Relaxed point defects in Al5PSi18C20N4 (P1)

Each is one defect in a periodic cell, named by the atoms that it adds and removes. Nearby atoms may have rearranged, and its site needn't be the most stable one. Unless it was free, the lattice is the bulk crystal's, which may come from another functional.

Al in place of one N atom (Al21C80N15P4Si72, charge +2), loosely relaxed in r2SCAN:
192
Lattice="0.0003 -12.3267 0.0004 10.6796 6.1631 -0.0032 -0.0042 -0.0006 15.1366" pbc="T T T"
Al 5.315 0.021 0.004
C 2.583 -10.788 1.703
C 5.356 -9.185 1.816
C 2.661 -4.621 1.814
C 7.995 -4.623 1.825
C 7.993 1.541 1.818
C 2.658 -7.705 1.873
C 8 -7.707 1.89
C 10.66 -3.076 1.897
C 5.327 -3.044 1.875
C 2.659 -1.537 1.881
C 7.964 -1.52 1.87
C 10.668 3.077 1.887
C 5.316 -6.153 1.99
C 10.661 -0.006 1.97
C 5.275 0.076 2.022
C 10.667 6.157 1.973
Si 4.469 -4.591 2.449
Si 4.329 1.677 2.396
Si 1.78 -9.239 2.465
Si 4.429 -7.701 2.487
Si 1.752 -6.177 2.457
Si 7.092 -6.18 2.494
Si 9.798 -4.637 2.493
Si 1.764 -3.065 2.472
Si 7.099 -3.063 2.468
Si 4.434 -1.493 2.509
Si 9.741 -1.529 2.458
Si 1.76 0.002 2.467
Si 7.055 0.019 2.499
Si 9.789 1.533 2.486
Si 7.091 3.089 2.468
Si 9.784 4.629 2.5
N 4.469 -4.528 4.236
N 7.117 -3.094 4.246
N 9.686 -1.553 4.248
N 1.806 -9.227 4.302
N 4.377 -7.753 4.344
N 1.803 -6.172 4.275
N 7.122 -6.175 4.279
N 9.779 -4.621 4.279
N 1.784 -3.09 4.253
N 4.45 -1.541 4.293
N 1.86 0.049 4.265
N 7.121 0.003 4.28
N 9.763 1.544 4.271
N 7.071 3.042 4.259
N 9.786 4.604 4.286
Al 3.809 -9.715 4.565
Al 0.716 -7.691 4.85
Al 3.632 -6.002 4.861
Al 0.893 -10.791 5.005
Al 6.222 -7.73 5.007
Al 8.905 -6.18 4.998
Al 0.868 -4.606 4.986
Al 6.253 -4.618 4.977
Al 8.868 -3.109 4.989
Al 3.551 -3.041 5
Al 0.902 -1.529 4.981
Al 6.233 -1.548 4.988
Al 8.867 0.013 4.992
Al 8.88 3.076 4.999
Al 3.628 -0.026 5.082
Al 6.221 1.479 5.09
Al 2.819 -7.932 5.966
C 0.988 -7.754 6.876
C 3.553 -6.271 6.887
C 6.24 -4.66 6.941
C 0.897 -4.643 6.949
C 8.918 -3.114 6.95
C 0.902 -1.57 6.947
C 0.892 -10.842 6.97
C 3.588 -9.31 6.979
C 6.273 -7.742 6.971
C 8.911 -6.192 6.959
C 3.566 -3.131 6.956
C 6.245 -1.571 6.956
C 3.564 -0.059 7.023
C 8.933 -0.034 6.951
C 6.284 1.505 7.03
C 8.915 3.055 6.961
Si 4.474 -4.654 7.545
Si 9.795 -1.579 7.543
Si 7.146 -6.188 7.573
Si 1.759 -6.14 7.602
Si 9.788 -4.664 7.573
Si 1.788 -3.101 7.567
Si 7.13 -3.109 7.564
Si 4.47 -1.592 7.589
Si 1.785 -0.056 7.591
Si 7.149 -0.048 7.591
Si 4.493 1.465 7.581
Si 9.795 1.517 7.568
Si 7.161 3.044 7.597
Si 9.802 4.595 7.564
Si 1.762 -9.382 7.654
Si 4.577 -7.765 7.665
C 4.453 -4.669 9.441
C 9.819 -1.568 9.443
C 1.783 -9.276 9.496
C 4.468 -7.732 9.506
C 1.787 -6.194 9.469
C 7.128 -6.189 9.474
C 9.796 -4.651 9.467
C 1.784 -3.106 9.463
C 7.129 -3.111 9.461
C 4.462 -1.577 9.482
C 1.78 -0.032 9.485
C 7.136 -0.036 9.485
C 4.461 1.513 9.473
C 9.8 1.514 9.463
C 7.134 3.061 9.486
C 9.8 4.598 9.465
Si 2.678 -7.731 10.096
Si -0.001 -6.184 10.097
Si 5.358 -6.179 10.108
Si 2.677 -4.639 10.071
Si 8.017 -4.647 10.078
Si 0.003 -3.106 10.085
Si 5.349 -3.116 10.08
Si 10.67 -3.114 10.09
Si 2.678 -1.572 10.09
Si 8.022 -1.574 10.083
Si -0.001 -0.029 10.1
Si 5.352 -0.034 10.099
Si 2.683 1.498 10.089
Si 8.021 1.514 10.081
Si 5.36 3.038 10.105
Si 8.026 4.6 10.092
C 2.671 -7.722 11.983
C -0.001 -6.18 12.003
C 5.339 -6.173 12.005
C 2.671 -4.637 11.955
C 8.009 -4.636 11.966
C -0.003 -3.104 11.98
C 5.338 -3.109 11.977
C 10.668 -3.099 11.971
C 2.672 -1.564 11.987
C 8.017 -1.563 11.986
C 5.337 -0.013 12.002
C 2.666 1.526 11.963
C 8.012 1.527 11.965
C 5.341 3.059 11.986
C 8.018 4.606 11.987
C 10.672 6.144 12
Si 0.888 -10.795 12.584
Si 3.559 -9.271 12.579
Si 0.885 -7.734 12.613
Si 6.236 -7.725 12.606
Si 3.543 -6.166 12.594
Si 8.881 -6.168 12.601
Si 0.904 -4.63 12.599
Si 6.246 -4.629 12.61
Si 3.559 -3.108 12.583
Si 8.895 -3.108 12.591
Si 0.887 -1.569 12.615
Si 6.224 -1.564 12.609
Si 3.541 -0.01 12.592
Si 8.88 -0.004 12.597
Si 6.247 1.528 12.604
Si 8.9 3.056 12.587
C 0.945 -10.732 14.462
C 3.548 -9.307 14.503
C 0.887 -7.782 14.478
C 6.238 -7.762 14.458
C 3.44 -6.118 14.495
C 8.778 -6.115 14.503
C 0.978 -4.572 14.502
C 6.314 -4.563 14.513
C 3.553 -3.144 14.521
C 8.885 -3.138 14.531
C 0.888 -1.618 14.481
C 6.214 -1.595 14.477
C 3.429 0.047 14.483
C 8.778 0.049 14.497
C 6.317 1.597 14.502
C 8.894 3.02 14.526
P 2.605 -10.796 15.041
Si 0.015 -9.258 15.117
Si 2.619 -7.714 15.097
Si 7.958 -7.707 15.114
Al 5.333 -6.171 15.121
P 2.646 -4.63 15.087
P 7.984 -4.63 15.102
Si 0.021 -3.094 15.121
Si 5.36 -3.077 15.112
Si 2.616 -1.544 15.107
Si 7.941 -1.536 15.105
Al 10.672 -0.009 15.11
P 7.983 1.536 15.096
Si 5.369 3.09 15.081
Al 10.67 6.156 15.116

Al in place of one N atom (Al21C80N15P4Si72, charge +4), loosely relaxed in r2SCAN:
192
Lattice="0.0003 -12.3267 0.0004 10.6796 6.1631 -0.0032 -0.0042 -0.0006 15.1366" pbc="T T T"
C 2.672 -4.627 1.821
C 8.011 -4.633 1.817
C 2.673 1.528 1.819
C 8.007 1.529 1.813
C 2.679 -7.698 1.893
C 0.003 -3.09 1.89
C 5.34 -3.089 1.891
C 10.664 -3.089 1.9
C 2.676 -1.532 1.86
C 8.009 -1.546 1.889
C 5.317 -0.006 1.944
C 5.34 3.073 1.887
C 8.013 4.613 1.88
C 5.339 -6.173 1.969
C 10.677 -0.009 1.964
C 10.676 6.152 1.966
Si 1.774 -9.239 2.357
Si 1.79 -3.052 2.43
Si 7.071 -0.016 2.439
Si 4.473 -7.702 2.492
Si 1.756 -6.169 2.47
Si 7.105 -6.184 2.48
Si 9.797 -4.655 2.482
Si 4.473 -4.64 2.487
Si 7.114 -3.084 2.475
Si 4.452 -1.538 2.485
Si 9.789 -1.526 2.484
Si 1.758 -0.018 2.471
Si 4.47 1.528 2.473
Si 9.805 1.525 2.458
Si 7.117 3.086 2.468
Si 9.791 4.622 2.493
N 1.829 -3.029 4.215
N 7.055 -0.002 4.229
N 4.442 -7.719 4.284
N 1.771 -6.195 4.302
N 7.141 -6.162 4.264
N 4.43 -4.623 4.273
N 9.776 -4.615 4.273
N 7.132 -3.095 4.256
N 4.443 -1.549 4.271
N 9.833 -1.549 4.32
N 1.803 0.022 4.259
N 4.414 1.55 4.261
N 9.784 1.523 4.284
N 7.127 3.06 4.252
N 9.792 4.599 4.283
Al 1.059 -7.992 4.787
Al 0.959 -4.49 4.84
Al 8.748 -0.006 4.852
Al 0.814 -10.921 5.038
Al 6.256 -7.704 4.985
Al 3.585 -6.165 5.008
Al 8.891 -6.188 4.999
Al 6.231 -4.636 4.984
Al 3.592 -3.074 4.99
Al 8.887 -3.101 5.012
Al 6.204 -1.57 4.973
Al 0.894 -1.53 4.975
Al 3.57 -0.012 4.993
Al 6.211 1.544 4.975
Al 8.89 3.085 5.002
Al 3.703 -9.252 5.055
Al 0.052 -6.253 6.175
C 0.917 -7.744 6.923
C 6.247 -7.723 6.947
C 0.887 -4.684 6.91
C 6.243 -4.642 6.947
C 3.571 -3.108 6.95
C 0.9 -1.568 6.939
C 6.249 -1.564 6.937
C 8.955 -0.03 6.916
C 6.25 1.522 6.938
C 0.9 -10.799 6.971
C 3.571 -9.26 6.983
C 3.612 -6.182 6.967
C 8.912 -6.186 6.957
C 8.892 -3.133 6.97
C 3.573 -0.021 6.952
C 8.899 3.082 6.963
Si 1.812 -9.298 7.586
Si 4.493 -7.719 7.588
Si 7.13 -6.181 7.57
Si 9.786 -4.667 7.585
Si 4.486 -4.629 7.576
Si 1.812 -3.079 7.557
Si 7.108 -3.113 7.574
Si 4.462 -1.56 7.565
Si 1.805 -0.038 7.572
Si 7.097 -0.028 7.557
Si 4.47 1.497 7.574
Si 7.117 3.072 7.572
Si 9.802 4.618 7.575
Si 1.939 -6.192 7.672
Si 9.733 -1.686 7.673
Si 9.745 1.617 7.651
C 1.783 -3.113 9.446
C 1.786 -9.257 9.464
C 4.468 -7.725 9.478
C 1.797 -6.188 9.503
C 7.13 -6.184 9.47
C 4.466 -4.641 9.467
C 9.804 -4.647 9.471
C 7.127 -3.1 9.467
C 4.465 -1.561 9.462
C 9.803 -1.567 9.502
C 1.787 -0.023 9.466
C 7.144 -0.021 9.451
C 4.466 1.52 9.462
C 9.801 1.521 9.487
C 7.128 3.064 9.464
C 9.804 4.604 9.469
Si 0.014 -9.286 10.108
Si 2.699 -7.738 10.107
Si 0.01 -6.181 10.116
Si 5.356 -6.179 10.101
Si 2.697 -4.628 10.089
Si 8.017 -4.643 10.077
Si 0.013 -3.089 10.098
Si 5.349 -3.102 10.09
Si 2.686 -1.563 10.079
Si 8.003 -1.568 10.102
Si 0.01 -0.023 10.102
Si 5.349 -0.023 10.09
Si 2.685 1.516 10.071
Si 8.006 1.528 10.085
Si 5.353 3.057 10.09
Si 8.021 4.604 10.087
C 0.008 -9.269 11.989
C 2.684 -7.726 11.994
C 0.008 -6.178 12.01
C 5.349 -6.177 12.008
C 2.68 -4.633 11.964
C 8.019 -4.635 11.962
C 0.008 -3.103 11.982
C 5.347 -3.103 11.982
C 2.681 -1.563 11.98
C 8.02 -1.559 11.99
C 0.007 -0.016 12.008
C 5.352 -0.015 12
C 2.678 1.531 11.954
C 8.018 1.528 11.961
C 5.348 3.059 11.98
C 8.022 4.603 11.985
Si 0.915 -10.801 12.6
Si 3.574 -9.274 12.583
Si 0.899 -7.734 12.614
Si 6.24 -7.733 12.614
Si 3.556 -6.167 12.594
Si 8.889 -6.169 12.595
Si 0.917 -4.628 12.604
Si 6.255 -4.631 12.604
Si 3.572 -3.107 12.586
Si 8.906 -3.11 12.583
Si 0.898 -1.569 12.614
Si 6.236 -1.572 12.616
Si 3.55 -0.004 12.58
Si 8.887 -0.004 12.596
Si 6.254 1.532 12.6
Si 8.908 3.058 12.582
C 0.989 -10.74 14.506
C 3.569 -9.312 14.526
C 0.903 -7.785 14.483
C 6.244 -7.786 14.479
C 3.454 -6.121 14.498
C 8.791 -6.121 14.497
C 0.991 -4.576 14.505
C 6.331 -4.576 14.505
C 3.569 -3.149 14.526
C 8.906 -3.15 14.528
C 0.903 -1.623 14.479
C 6.243 -1.623 14.482
C 3.449 0.046 14.483
C 8.791 0.042 14.496
C 6.33 1.588 14.501
C 8.908 3.014 14.52
Si 0.032 -9.263 15.096
Si 2.635 -7.712 15.085
Si 7.972 -7.715 15.107
Al 0.004 -6.173 15.104
Al 5.352 -6.177 15.114
P 2.659 -4.635 15.088
P 7.996 -4.639 15.094
Si 0.033 -3.098 15.11
Si 5.376 -3.101 15.119
Si 7.972 -1.551 15.104
Si 2.633 -1.547 15.093
Al 0.002 -0.018 15.112
Al 5.34 -0.012 15.096
P 2.658 1.529 15.07
P 7.998 1.53 15.084
Si 5.38 3.066 15.113

Al in place of one N atom (Al21C80N15P4Si72, charge -2), relaxed in r2SCAN:
192
Lattice="0.0003 -12.3267 0.0004 10.6796 6.1631 -0.0032 -0.0042 -0.0006 15.1366" pbc="T T T"
Si 0.035 -3.088 -0.001
Si 5.371 -3.086 -0.002
C 2.693 1.499 1.72
C 2.709 -7.641 1.787
C 2.67 -4.619 1.81
C 8.004 -4.621 1.811
C 10.606 -3.081 1.794
C 8.007 1.539 1.823
C 5.337 -9.243 1.896
C 8.008 -7.703 1.89
C 5.335 -3.079 1.894
C 2.669 -1.535 1.877
C 8.003 -1.541 1.876
C 10.676 3.081 1.894
C 5.336 -6.158 1.96
C 10.673 -6.164 1.974
C 5.328 0 1.96
C 10.674 -0.003 1.973
Si 1.778 -9.232 2.226
Si 4.446 -7.693 2.516
Si 1.763 -6.183 2.504
Si 7.095 -6.164 2.489
Si 4.465 -4.633 2.5
Si 9.811 -4.624 2.506
Si 1.78 -3.067 2.478
Si 7.115 -3.069 2.487
Si 4.448 -1.524 2.511
Si 9.798 -1.538 2.517
Si 1.758 0.008 2.509
Si 7.091 -0.016 2.49
Si 4.452 1.541 2.51
Si 9.808 1.527 2.502
Si 7.109 3.092 2.49
Si 9.794 4.636 2.513
N 1.786 -3.086 4.248
N 4.568 -7.643 4.289
N 7.13 -6.154 4.264
N 1.803 -6.005 4.27
N 9.636 -4.684 4.271
N 4.432 -4.61 4.278
N 7.121 -3.089 4.259
N 4.443 -1.548 4.292
N 9.654 -1.478 4.287
N 1.799 -0.137 4.279
N 7.13 0.009 4.264
N 4.55 1.487 4.283
N 9.764 1.565 4.283
N 7.138 3.074 4.267
N 9.775 4.6 4.297
Al 1.774 -9.259 4.368
Al 6.279 -7.676 4.997
Al 3.549 -6.19 5.005
Al 8.853 -6.193 5.008
Al 0.884 -4.566 4.996
Al 6.222 -4.62 4.982
Al 3.557 -3.079 4.997
Al 8.929 -3.079 5.007
Al 0.891 -1.594 4.997
Al 6.229 -1.539 4.981
Al 3.549 0.029 5.011
Al 8.855 0.029 5.008
Al 6.268 1.516 4.998
Al 8.895 3.082 5.013
Al 0.711 -11.069 5.099
Al 3.869 -9.233 5.119
Al 0.735 -7.423 5.081
C 6.243 -7.7 6.968
C 0.859 -7.649 7.041
C 3.558 -6.168 6.98
C 8.891 -6.171 6.976
C 0.886 -4.611 6.967
C 6.23 -4.622 6.956
C 3.557 -3.08 6.968
C 8.905 -3.082 6.981
C 0.888 -1.552 6.968
C 6.231 -1.539 6.956
C 3.557 0.007 6.983
C 8.892 0.009 6.976
C 6.242 1.539 6.969
C 8.898 3.083 6.975
C 0.857 -10.842 7.055
C 3.627 -9.244 7.069
Si 1.78 -9.245 7.51
Si 4.468 -7.697 7.605
Si 7.117 -6.162 7.573
Si 1.775 -6.15 7.596
Si 4.448 -4.627 7.563
Si 9.777 -4.635 7.601
Si 1.78 -3.082 7.572
Si 7.123 -3.081 7.561
Si 4.449 -1.536 7.565
Si 9.779 -1.53 7.596
Si 1.775 -0.018 7.601
Si 7.118 -0.003 7.573
Si 4.468 1.534 7.603
Si 9.79 1.54 7.572
Si 7.119 3.082 7.573
Si 9.79 4.622 7.574
C 1.777 -9.244 9.456
C 4.461 -7.692 9.504
C 1.783 -6.154 9.499
C 7.116 -6.164 9.482
C 4.453 -4.622 9.473
C 9.776 -4.627 9.496
C 1.779 -3.082 9.475
C 7.115 -3.081 9.472
C 4.453 -1.543 9.479
C 9.779 -1.539 9.498
C 1.783 -0.015 9.502
C 7.118 -0.004 9.481
C 4.461 1.526 9.498
C 9.791 1.539 9.476
C 7.119 3.083 9.477
C 9.79 4.621 9.482
Si 0 -9.249 10.082
Si 2.67 -7.709 10.083
Si -0.001 -6.163 10.102
Si 5.341 -6.157 10.106
Si 2.672 -4.617 10.08
Si 8.003 -4.622 10.082
Si -0.001 -3.085 10.089
Si 5.338 -3.085 10.082
Si 2.674 -1.55 10.093
Si 8.006 -1.544 10.093
Si -0.002 -0.002 10.104
Si 5.343 -0.007 10.104
Si 2.669 1.543 10.069
Si 8.009 1.539 10.076
Si 5.339 3.078 10.091
Si 8.01 4.621 10.09
C 2.675 -7.707 11.986
C -0.003 -6.16 12.014
C 5.343 -6.158 12.012
C 2.669 -4.611 11.963
C 8.002 -4.623 11.966
C -0.003 -3.088 11.989
C 5.337 -3.088 11.983
C 10.675 -3.089 11.976
C 2.672 -1.554 11.987
C 8.007 -1.543 11.992
C -0.004 -0.002 12.014
C 5.345 -0.004 12.009
C 2.671 1.542 11.958
C 8.01 1.543 11.969
C 5.342 3.075 11.987
C 8.012 4.619 11.996
Si 0.906 -10.782 12.601
Si 3.563 -9.258 12.585
Si 0.889 -7.719 12.613
Si 6.228 -7.717 12.624
Si 8.881 -6.152 12.604
Si 3.544 -6.143 12.586
Si 0.907 -4.617 12.611
Si 6.243 -4.615 12.613
Si 3.562 -3.093 12.594
Si 8.891 -3.095 12.578
Si 0.89 -1.555 12.623
Si 6.228 -1.558 12.623
Si 3.546 -0.001 12.581
Si 8.882 0.008 12.604
Si 6.245 1.544 12.611
Si 8.9 3.069 12.594
C 0.986 -10.734 14.487
C 3.568 -9.307 14.508
C 0.899 -7.774 14.467
C 6.236 -7.774 14.487
C 3.455 -6.087 14.46
C 8.785 -6.109 14.502
C 0.985 -4.565 14.51
C 6.318 -4.563 14.506
C 3.563 -3.135 14.526
C 8.88 -3.138 14.488
C 0.897 -1.612 14.487
C 6.235 -1.613 14.483
C 3.456 0.028 14.453
C 8.787 0.051 14.502
C 6.324 1.597 14.51
C 8.901 3.026 14.532
Si 0.004 -9.253 15.092
Si 2.643 -7.68 15.082
Si 7.964 -7.701 15.127
Al 0.007 -6.174 15.135
Al 5.333 -6.162 15.125
P 2.659 -4.623 15.099
P 7.988 -4.619 15.1
Si 2.632 -1.539 15.117
Si 7.963 -1.546 15.119
Al 0.005 0.004 15.134
Al 5.333 -0.008 15.124
P 2.67 1.507 15.064
P 7.992 1.535 15.108
Si 5.363 3.075 15.132

Al in place of one N atom (Al21C80N15P4Si72, charge +3, atomic moments summing to 0.4 μB), loosely relaxed in r2SCAN:
192
Lattice="0.0003 -12.3267 0.0004 10.6796 6.1631 -0.0032 -0.0042 -0.0006 15.1366" pbc="T T T"
C 2.607 -10.785 1.758
C 2.662 -4.623 1.814
C 7.995 -4.626 1.822
C 7.997 1.539 1.818
C 5.339 -9.209 1.866
C 2.658 -7.706 1.876
C 5.33 -3.055 1.87
C 10.657 -3.079 1.895
C 2.659 -1.541 1.881
C 7.97 -1.528 1.865
C 10.669 3.075 1.887
C 7.999 4.618 1.887
C 5.318 -6.159 1.988
C 5.295 0.042 2.009
C 10.663 -0.007 1.971
C 10.665 6.156 1.97
Si 4.469 -4.596 2.446
Si 4.38 1.604 2.396
Si 1.763 -9.23 2.461
Si 4.427 -7.69 2.488
Si 1.753 -6.176 2.457
Si 7.094 -6.18 2.491
Si 9.795 -4.64 2.49
Si 1.763 -3.07 2.472
Si 7.101 -3.067 2.464
Si 4.433 -1.516 2.497
Si 9.744 -1.53 2.455
Si 1.75 -0.01 2.471
Si 7.076 0.009 2.488
Si 9.794 1.532 2.487
Si 7.104 3.089 2.471
Si 9.784 4.626 2.497
N 4.473 -4.53 4.234
N 7.115 -3.091 4.243
N 9.686 -1.556 4.245
N 1.818 -9.235 4.295
N 4.381 -7.758 4.34
N 1.808 -6.178 4.279
N 7.124 -6.17 4.276
N 9.775 -4.617 4.276
N 1.783 -3.095 4.254
N 4.448 -1.539 4.285
N 1.829 0.031 4.265
N 7.119 0.006 4.272
N 9.766 1.542 4.273
N 7.094 3.056 4.259
N 9.783 4.606 4.284
Al 3.784 -9.655 4.684
Al 0.714 -7.693 4.843
Al 3.638 -6.002 4.86
Al 0.881 -10.796 5
Al 6.232 -7.718 5.004
Al 8.905 -6.177 4.998
Al 0.872 -4.612 4.989
Al 6.256 -4.615 4.977
Al 3.549 -3.052 4.997
Al 8.863 -3.109 4.99
Al 0.887 -1.544 4.983
Al 6.233 -1.549 4.985
Al 8.876 0.009 4.991
Al 8.898 3.08 5.003
Al 3.559 -0.08 5.059
Al 6.299 1.508 5.069
Al 2.781 -7.874 6.016
C 3.587 -9.307 6.935
C 0.975 -7.748 6.881
C 3.554 -6.256 6.895
C 6.239 -4.656 6.941
C 8.915 -3.111 6.949
C 0.9 -1.568 6.947
C 6.242 -1.567 6.95
C 8.928 -0.03 6.95
C 0.886 -10.84 6.962
C 6.275 -7.736 6.965
C 8.91 -6.189 6.958
C 0.894 -4.637 6.952
C 3.563 -3.124 6.954
C 3.566 -0.039 6.998
C 6.267 1.512 7.007
C 8.915 3.057 6.962
Si 9.785 -1.576 7.548
Si 1.749 -9.385 7.649
Si 7.147 -6.183 7.575
Si 1.75 -6.125 7.616
Si 9.784 -4.661 7.573
Si 4.476 -4.642 7.551
Si 1.786 -3.096 7.571
Si 7.128 -3.105 7.563
Si 4.471 -1.587 7.581
Si 1.778 -0.05 7.586
Si 7.144 -0.047 7.585
Si 4.489 1.473 7.58
Si 9.792 1.52 7.572
Si 7.161 3.052 7.594
Si 9.8 4.6 7.569
Si 4.585 -7.753 7.66
C 4.451 -4.666 9.443
C 9.818 -1.566 9.445
C 1.786 -9.274 9.489
C 4.465 -7.733 9.499
C 1.785 -6.191 9.475
C 7.127 -6.187 9.473
C 9.796 -4.649 9.466
C 1.783 -3.104 9.464
C 7.127 -3.109 9.459
C 4.458 -1.57 9.474
C 1.781 -0.029 9.479
C 7.132 -0.03 9.477
C 4.458 1.518 9.465
C 9.799 1.515 9.464
C 7.131 3.061 9.48
C 9.799 4.6 9.468
Si 2.677 -7.73 10.096
Si 5.358 -6.178 10.108
Si 2.676 -4.635 10.076
Si 8.016 -4.645 10.079
Si 0.002 -3.104 10.087
Si 5.347 -3.112 10.077
Si 10.67 -3.114 10.09
Si 2.676 -1.569 10.09
Si 8.02 -1.571 10.08
Si -0.001 -0.026 10.101
Si 5.349 -0.03 10.096
Si 10.676 -0.019 10.097
Si 2.681 1.5 10.088
Si 8.019 1.516 10.08
Si 5.359 3.041 10.104
Si 8.024 4.601 10.093
C 2.672 -7.723 11.984
C -0.001 -6.179 12.005
C 5.338 -6.176 12.007
C 2.671 -4.637 11.957
C 8.01 -4.635 11.965
C -0.003 -3.104 11.981
C 5.336 -3.109 11.974
C 10.673 -3.101 11.973
C 2.672 -1.562 11.987
C 8.018 -1.561 11.982
C 5.337 -0.012 12.001
C 2.668 1.527 11.963
C 8.011 1.528 11.964
C 5.339 3.059 11.986
C 8.016 4.604 11.99
C 10.674 6.146 12.003
Si 0.895 -10.797 12.591
Si 3.56 -9.272 12.581
Si 0.885 -7.734 12.612
Si 6.234 -7.729 12.612
Si 3.542 -6.166 12.595
Si 8.881 -6.168 12.6
Si 0.904 -4.63 12.6
Si 6.246 -4.63 12.606
Si 3.559 -3.108 12.582
Si 8.897 -3.108 12.586
Si 0.886 -1.57 12.615
Si 6.225 -1.566 12.603
Si 3.541 -0.009 12.593
Si 8.881 -0.004 12.595
Si 6.247 1.529 12.603
Si 8.901 3.056 12.587
C 0.959 -10.734 14.482
C 3.551 -9.308 14.515
C 0.889 -7.783 14.479
C 6.234 -7.772 14.474
C 3.44 -6.118 14.496
C 8.777 -6.116 14.501
C 0.978 -4.573 14.502
C 6.315 -4.568 14.509
C 3.555 -3.145 14.521
C 8.889 -3.141 14.528
C 0.889 -1.62 14.481
C 6.219 -1.603 14.471
C 3.432 0.047 14.491
C 8.779 0.047 14.496
C 6.317 1.595 14.507
C 8.895 3.018 14.526
P 2.62 -10.794 15.058
Si 0.018 -9.259 15.114
Si 2.618 -7.712 15.097
Si 7.961 -7.71 15.112
Al 5.333 -6.172 15.118
P 2.645 -4.63 15.086
P 7.985 -4.631 15.098
Si 0.022 -3.095 15.119
Si 5.362 -3.082 15.105
Si 2.616 -1.548 15.106
Si 7.946 -1.541 15.099
Al 5.319 0.008 15.12
Al 10.673 -0.009 15.107
P 7.987 1.534 15.094
Si 5.364 3.08 15.094
Al 10.67 6.152 15.114
